Relaxed structures: Fm-3m ThO2(110) on Ia-3 La2O3(110)

4 cells of ThO2(110) on 1 of La2O3(110), with [1-11] along [1-1-1]; the film is strained by +1.4% and +1.4% in the plane and −1.3% along its normal. The learned potential PET-MAD placed the film on the substrate, for up to three pairs of terminations. DFT then relaxed up to 6 Å on each side of the interface, with the rest of the substrate held and the rest of the film rigid, and the same atoms of each slab alone.

The interface (40 La, 140 O and 40 Th atoms), relaxed in r2SCAN+rVV10:
220
Lattice="9.8162 0 0 -3.2721 9.2548 0 0 0 51.2" pbc="T T F"
O 0.89 4.561 6.809
La 4.711 0.272 6.865
O 4.1 2.507 6.877
O 7.115 6.402 7.009
La 1.665 2.4 7.097
La 4.948 6.988 7.07
O 2.652 7.501 7.088
O -0.659 2.122 7.346
La -1.365 4.477 7.255
O 2.568 0.045 7.42
La 1.816 5.771 8.585
O 5.627 0.937 8.838
O 4.325 5.663 8.792
O 5.628 8.332 8.752
La -1.796 7.83 8.875
La 4.753 3.272 8.972
O 2.262 3.368 9.117
O 7.13 3.611 9.067
O -0.551 5.779 9.069
La 8.031 1.32 9.183
O 2.236 6.903 10.732
O -0.788 9.168 10.667
La 4.723 7.082 10.764
O -0.532 2.456 10.89
La 4.898 0.006 10.97
La -1.616 4.638 10.97
O 7.094 6.813 11.02
La 1.826 2.185 11.18
O 4.312 2.358 11.18
O 7.343 0.053 11.262
La -1.45 7.966 12.721
O 7.095 3.458 12.792
O 4.314 5.945 12.807
La 8.367 1.421 12.949
O -0.551 5.642 12.881
La 1.822 6.048 12.949
O 2.231 3.675 13.017
O 0.895 0.901 13.107
O 0.895 8.362 13.092
La 4.722 3.602 13.178
La 7.994 4.759 14.725
O -2.488 7.166 14.742
O 4.167 9.246 14.653
O 4.056 2.019 14.864
La 1.636 2.314 14.953
O -0.784 2.609 15.043
La 4.908 6.941 14.953
O 2.488 6.716 15.164
La 1.822 9.123 15.181
O 5.649 4.636 15.253
La 8.367 1.025 16.728
O 2.377 3.726 16.799
O -0.895 5.52 16.814
O 1.041 0.953 16.889
La 4.722 3.207 16.957
La -1.823 7.834 16.957
O 0.551 8.241 17.025
O 5.993 1.169 17.114
O 5.503 7.937 17.1
La 1.45 5.916 17.185
O 8.775 2.271 18.75
La 1.45 2.446 18.732
O 5.76 4.558 18.66
O 2.721 7.071 18.871
La 4.908 0 18.96
La -1.636 4.627 18.96
O 3.823 2.184 19.05
La 5.095 6.809 19.189
O -2.231 6.984 19.171
O 0.784 4.697 19.261
La 5.108 3.331 20.735
O 1.055 1.281 20.775
O 0.547 8.094 20.82
O 6.001 0.996 20.902
La 8.377 1.392 20.936
La 1.817 6.064 20.997
O 7.453 3.713 21.085
O 4.152 5.52 21.133
O 5.483 8.281 21.053
La -1.836 8.209 21.193
O 0.91 4.625 22.707
La 4.718 0.136 22.755
O 4.135 2.562 22.766
La 1.708 2.336 22.876
O 7.296 6.633 22.874
La 4.851 6.901 22.994
O 9.098 2.012 23.137
La -1.428 4.477 23.141
O 2.452 7.255 23.099
O 2.38 0.029 23.255
La 1.735 5.573 24.913
O 4.194 5.63 24.935
La -1.812 7.852 24.944
O 5.647 8.178 24.946
O 5.565 0.861 24.951
O 2.263 3.183 25.038
O 7.257 3.511 24.971
La 7.966 1.156 25.081
La 4.811 3.311 25.062
O -0.689 5.797 25.076
O 2.343 6.975 26.841
O -0.838 9.211 26.807
O -0.736 2.193 26.871
Th 8.163 4.594 26.944
Th 4.863 6.876 26.907
O 7.26 6.829 26.995
Th 4.917 0.001 27.06
O 4.076 2.244 27.063
Th 1.669 2.324 27.089
O 0.817 4.516 27.073
O 5.715 4.593 27.063
O 4.005 9.191 27.081
O 0.829 1.106 28.941
Th 8.19 1.102 28.922
O 7.411 3.403 28.9
Th 4.927 3.467 28.929
O -0.837 5.778 28.904
Th 1.605 5.769 28.887
O 4.026 5.794 28.882
Th -1.672 8.045 28.882
O 0.783 8.082 28.918
O 5.729 8.07 28.913
O 5.717 1.138 28.952
O 2.474 3.445 28.962
O -0.809 2.286 30.882
Th 1.637 2.279 30.899
O 4.083 2.28 30.9
O 0.801 4.604 30.86
O 5.731 4.62 30.855
Th 8.187 4.6 30.864
O 2.442 6.929 30.872
Th 4.894 6.923 30.856
O 7.354 6.912 30.857
O -0.823 9.226 30.875
Th 1.617 9.228 30.892
O 4.087 9.221 30.87
O 0.807 1.123 32.822
O 5.724 1.137 32.823
Th 8.174 1.13 32.822
Th 4.902 3.444 32.822
O 7.351 3.436 32.822
O 2.452 3.451 32.823
O 4.079 5.75 32.822
O -0.82 5.765 32.823
Th 1.63 5.757 32.822
Th -1.643 8.071 32.822
O 0.807 8.064 32.822
O 5.724 8.078 32.823
Th 1.63 2.287 34.773
O 4.079 2.279 34.773
O 8.996 2.294 34.774
O 0.807 4.593 34.773
O 5.724 4.608 34.774
Th 8.174 4.601 34.773
O 2.452 6.921 34.774
Th 4.902 6.914 34.773
O 7.351 6.907 34.773
O -0.82 9.235 34.774
Th 1.63 9.228 34.773
O 4.079 9.22 34.773
O 0.807 1.123 36.724
O 5.724 1.137 36.725
Th 8.174 1.13 36.724
Th 4.902 3.444 36.724
O 7.351 3.436 36.724
O 2.452 3.451 36.725
O 4.079 5.75 36.724
O -0.82 5.765 36.725
Th 1.63 5.757 36.724
Th -1.643 8.071 36.724
O 0.807 8.064 36.724
O 5.724 8.078 36.725
Th 1.63 2.287 38.675
O 4.079 2.279 38.675
O 8.996 2.294 38.676
O 0.807 4.593 38.675
O 5.724 4.608 38.676
Th 8.174 4.601 38.675
O 2.452 6.921 38.676
Th 4.902 6.914 38.675
O 7.351 6.907 38.675
O -0.82 9.235 38.676
Th 1.63 9.228 38.675
O 4.079 9.22 38.675
O 0.804 1.121 40.619
O 5.722 1.137 40.616
Th 8.174 1.13 40.591
Th 4.902 3.443 40.591
O 7.348 3.435 40.619
O 2.45 3.45 40.616
O 4.076 5.749 40.619
O -0.822 5.764 40.616
Th 1.63 5.757 40.591
Th -1.642 8.071 40.591
O 0.804 8.062 40.619
O 5.722 8.078 40.616
O 4.088 2.293 42.57
O 8.983 2.273 42.568
O 0.816 4.606 42.57
O 5.711 4.587 42.568
O 2.439 6.901 42.568
O 7.36 6.92 42.57
O -0.833 9.214 42.568
O 4.088 9.234 42.57
Th 1.629 2.286 42.707
Th 8.173 4.599 42.707
Th 4.901 6.913 42.707
Th 1.629 9.227 42.707
Th 8.175 1.126 44.334
Th 4.903 3.439 44.334
Th 1.631 5.753 44.334
Th -1.641 8.067 44.334
O 0.751 1.049 44.446
O 5.769 1.208 44.446
O 7.295 3.363 44.446
O 2.497 3.522 44.446
O 4.023 5.676 44.446
O -0.776 5.836 44.446
O 0.751 7.99 44.446
O 5.769 8.149 44.446

The strained slab of Fm-3m ThO2(110) alone (80 O and 40 Th atoms), relaxed in r2SCAN+rVV10:
120
Lattice="9.8162 0 0 -3.2721 9.2548 0 0 0 30.72" pbc="T T F"
O 2.507 0.057 6.651
O 4.03 2.211 6.651
O -0.766 2.37 6.651
O 0.758 4.524 6.651
O 5.779 4.684 6.651
O 7.302 6.838 6.651
O 2.506 6.998 6.651
O 4.03 9.152 6.651
Th 1.634 2.289 6.754
Th 8.178 4.603 6.754
Th 4.906 6.917 6.754
Th 1.634 9.23 6.754
Th 8.177 1.134 8.432
Th 4.905 3.447 8.432
Th 1.633 5.761 8.432
Th -1.639 8.075 8.432
O 0.82 1.141 8.53
O 5.718 1.127 8.53
O 2.446 3.441 8.53
O 7.364 3.454 8.53
O -0.826 5.754 8.53
O 4.092 5.768 8.53
O 0.82 8.082 8.53
O 5.718 8.068 8.53
Th 1.633 2.291 10.52
O 4.082 2.284 10.484
O 9 2.297 10.484
O 0.81 4.598 10.484
O 5.728 4.611 10.484
Th 8.177 4.604 10.52
O 2.456 6.924 10.484
Th 4.905 6.918 10.52
O 7.354 6.912 10.484
O -0.816 9.238 10.484
Th 1.633 9.232 10.52
O 4.082 9.225 10.484
O 0.81 1.127 12.433
O 5.728 1.141 12.434
Th 8.177 1.134 12.433
Th 4.905 3.448 12.433
O 7.354 3.44 12.433
O 2.456 3.455 12.434
O -0.817 5.769 12.434
Th 1.633 5.761 12.433
O 4.082 5.754 12.433
Th -1.639 8.075 12.433
O 0.81 8.068 12.433
O 5.728 8.082 12.434
Th 1.633 2.291 14.384
O 4.082 2.283 14.384
O 9 2.298 14.385
O 0.81 4.597 14.384
O 5.728 4.612 14.385
Th 8.177 4.604 14.384
O 2.456 6.925 14.385
Th 4.905 6.918 14.384
O 7.354 6.911 14.384
O -0.816 9.239 14.385
Th 1.633 9.232 14.384
O 4.082 9.224 14.384
O 0.81 1.127 16.335
O 5.728 1.141 16.336
Th 8.177 1.134 16.335
Th 4.905 3.448 16.335
O 7.354 3.44 16.335
O 2.456 3.455 16.336
O -0.817 5.769 16.336
Th 1.633 5.761 16.335
O 4.082 5.754 16.335
Th -1.639 8.075 16.335
O 0.81 8.068 16.335
O 5.728 8.082 16.336
Th 1.633 2.291 18.287
O 4.082 2.283 18.286
O 9 2.298 18.287
O 0.81 4.597 18.286
O 5.728 4.612 18.287
Th 8.177 4.604 18.287
O 2.456 6.925 18.287
Th 4.905 6.918 18.287
O 7.354 6.911 18.286
O -0.816 9.239 18.287
Th 1.633 9.232 18.287
O 4.082 9.224 18.286
O 0.808 1.125 20.23
O 5.725 1.141 20.227
Th 8.177 1.134 20.203
Th 4.905 3.447 20.203
O 7.352 3.439 20.23
O 2.453 3.454 20.227
O -0.819 5.768 20.227
Th 1.633 5.761 20.203
O 4.08 5.753 20.23
Th -1.639 8.075 20.203
O 0.808 8.066 20.23
O 5.725 8.082 20.227
O 4.092 2.297 22.181
O 8.987 2.277 22.179
O 0.82 4.611 22.181
O 5.715 4.591 22.179
O 2.443 6.905 22.179
O 7.364 6.924 22.181
O -0.829 9.218 22.179
O 4.092 9.238 22.181
Th 1.632 2.29 22.319
Th 8.177 4.603 22.319
Th 4.904 6.917 22.319
Th 1.633 9.231 22.319
Th 8.179 1.13 23.946
Th 4.907 3.443 23.946
Th 1.634 5.757 23.946
Th -1.638 8.071 23.946
O 0.754 1.053 24.057
O 5.772 1.212 24.057
O 7.298 3.367 24.057
O 2.5 3.526 24.057
O 4.026 5.68 24.057
O -0.772 5.84 24.057
O 0.754 7.994 24.057
O 5.772 8.153 24.057

The interface (40 La, 140 O and 40 Th atoms), relaxed in r2SCAN+rVV10:
220
Lattice="9.8162 0 0 -3.2721 9.2548 0 0 0 51.2" pbc="T T F"
La 1.867 5.608 6.836
O 5.573 0.933 6.886
O 5.866 8.563 6.932
O 4.21 5.542 7.019
La -1.835 7.83 7.043
La 4.71 3.201 7.076
O -0.43 5.976 7.127
La 7.859 1.274 7.238
O 2.182 3.456 7.239
O 6.941 3.511 7.333
La 4.751 7.072 8.634
O -0.828 9.176 8.552
O 2.235 6.875 8.716
O -0.577 2.401 8.861
La -1.573 4.601 8.857
La 1.604 9.248 8.908
O 7.155 6.83 8.957
O 7.274 0.117 9.204
La 1.767 2.192 9.169
O 4.268 2.349 9.189
La -1.453 7.955 10.747
O 7.106 3.474 10.78
O 4.337 5.976 10.769
La 8.341 1.429 10.945
O -0.543 5.659 10.89
La 1.822 6.041 10.946
O 2.224 3.686 11.018
O 0.886 0.883 11.097
O 0.866 8.359 11.082
La 4.739 3.617 11.155
O 4.167 9.246 12.626
La 7.994 4.759 12.698
O -2.488 7.166 12.716
O 4.056 2.019 12.837
La 1.636 2.314 12.927
La 4.908 6.941 12.927
O -0.784 2.609 13.016
O 2.488 6.716 13.137
O 5.649 4.636 13.227
La 1.822 9.123 13.155
La 8.367 1.025 14.702
O 2.377 3.726 14.773
O -0.895 5.52 14.788
O 1.041 0.953 14.863
La 4.722 3.207 14.93
La -1.823 7.834 14.93
O 0.551 8.241 14.998
O 5.993 1.169 15.088
O 5.503 7.937 15.073
La 1.45 5.916 15.159
O 5.76 4.558 16.634
O 8.775 2.271 16.724
La 1.45 2.446 16.706
O 2.721 7.071 16.845
La 4.908 0 16.934
La -1.636 4.627 16.934
O 3.823 2.184 17.024
O -2.231 6.984 17.145
O 0.784 4.697 17.234
La 5.095 6.809 17.163
La 5.095 3.339 18.709
O 1.041 1.318 18.795
O 0.551 8.085 18.78
O 5.993 1.014 18.87
La 8.367 1.421 18.938
La 1.822 6.048 18.938
O 5.503 8.302 19.006
O 7.439 3.735 19.081
O 4.167 5.529 19.095
La -1.823 8.23 19.166
O 0.897 4.639 20.633
La 4.706 0.129 20.715
O 4.035 2.536 20.696
La 1.625 2.328 20.909
O 7.343 6.65 20.864
La 4.918 6.938 20.973
O 2.502 7.251 21.041
O 9.031 2.091 21.135
La -1.436 4.499 21.16
O 2.364 0.018 21.279
La 1.848 5.684 22.737
O 5.579 0.884 22.809
O 5.684 8.327 22.822
La 4.704 3.228 22.879
O 4.316 5.589 22.902
O 2.171 3.331 23.042
O 7.082 3.603 22.992
La -1.814 7.809 22.972
La 7.934 1.242 23.107
O -0.528 5.769 23.105
O -0.895 9.129 24.842
O -0.7 2.308 24.916
La 8.184 4.592 24.918
O 2.205 6.77 24.892
La 4.783 7.074 24.882
O 4.23 2.438 25.043
O 7.163 6.741 25.02
La 4.895 0.015 25.064
O 7.285 0.037 25.083
La 1.727 2.148 25.067
O -0.664 5.687 26.849
Th 8.169 1.133 26.929
O 2.328 3.524 26.904
O 7.199 3.504 26.854
O 4.145 5.701 26.873
Th -1.682 8.031 26.875
O 0.812 1.05 27.015
Th 1.682 5.859 27.007
O 0.769 8.068 27.027
O 5.714 8.14 26.988
O 5.691 1.163 27.064
Th 4.839 3.401 27.061
O 7.382 6.875 28.824
Th 1.576 2.285 28.898
O 4.007 2.317 28.906
O 8.959 2.34 28.855
O 0.807 4.629 28.936
O 5.711 4.607 28.936
Th 8.175 4.609 28.857
O 2.491 6.926 28.876
Th 4.931 6.936 28.858
O -0.84 9.235 28.929
Th 1.602 9.236 28.914
O 4.082 9.238 28.918
O 0.77 1.146 30.838
Th 8.151 1.142 30.841
O 7.351 3.446 30.84
O -0.849 5.771 30.837
Th -1.647 8.075 30.832
O 5.738 8.068 30.823
O 5.699 1.159 30.853
O 2.435 3.454 30.866
Th 4.888 3.471 30.874
Th 1.622 5.753 30.863
O 4.067 5.766 30.855
O 0.807 8.055 30.856
Th 1.617 2.296 32.798
O 4.067 2.289 32.798
O 8.984 2.303 32.798
O 0.795 4.602 32.798
O 5.712 4.617 32.798
Th 8.161 4.61 32.798
O 2.44 6.931 32.798
Th 4.889 6.924 32.798
O 7.339 6.916 32.798
O -0.832 9.244 32.798
Th 1.617 9.237 32.798
O 4.067 9.23 32.798
O 0.795 1.132 34.749
O 5.712 1.146 34.749
Th 8.161 1.139 34.749
O 7.339 3.446 34.749
O 2.44 3.46 34.749
Th 4.889 3.453 34.749
O -0.832 5.774 34.749
Th 1.617 5.767 34.749
O 4.067 5.759 34.749
Th -1.655 8.08 34.749
O 0.795 8.073 34.749
O 5.712 8.088 34.749
Th 1.617 2.296 36.7
O 4.067 2.289 36.7
O 8.984 2.303 36.7
O 0.795 4.602 36.7
O 5.712 4.617 36.7
Th 8.161 4.61 36.7
O 2.44 6.931 36.7
Th 4.889 6.924 36.7
O 7.339 6.916 36.7
O -0.832 9.244 36.7
Th 1.617 9.237 36.7
O 4.067 9.23 36.7
O 0.795 1.132 38.651
O 5.712 1.146 38.651
Th 8.161 1.139 38.651
O 7.339 3.446 38.651
O 2.44 3.46 38.651
Th 4.889 3.453 38.651
O -0.832 5.774 38.651
Th 1.617 5.767 38.651
O 4.067 5.759 38.651
Th -1.655 8.08 38.651
O 0.795 8.073 38.651
O 5.712 8.088 38.651
Th 1.617 2.296 40.567
O 4.064 2.288 40.595
O 8.982 2.303 40.592
O 0.792 4.601 40.595
O 5.71 4.617 40.592
Th 8.162 4.609 40.567
O 2.438 6.93 40.592
Th 4.889 6.923 40.567
O 7.336 6.915 40.595
O -0.834 9.244 40.592
Th 1.617 9.237 40.567
O 4.064 9.229 40.595
O 0.804 1.145 42.546
O 5.699 1.126 42.544
O 2.427 3.439 42.544
O 7.348 3.459 42.546
O -0.845 5.753 42.544
O 4.076 5.773 42.546
O 0.804 8.086 42.546
O 5.699 8.067 42.544
Th 8.161 1.138 42.683
Th 4.889 3.452 42.683
Th 1.617 5.765 42.683
Th -1.655 8.079 42.683
Th 1.619 2.292 44.31
Th 8.163 4.605 44.31
Th 4.891 6.919 44.31
Th 1.619 9.233 44.31
O 2.484 0.061 44.421
O 4.011 2.215 44.422
O -0.788 2.374 44.421
O 0.738 4.529 44.422
O 5.756 4.688 44.421
O 7.283 6.842 44.422
O 2.484 7.002 44.421
O 4.011 9.156 44.422
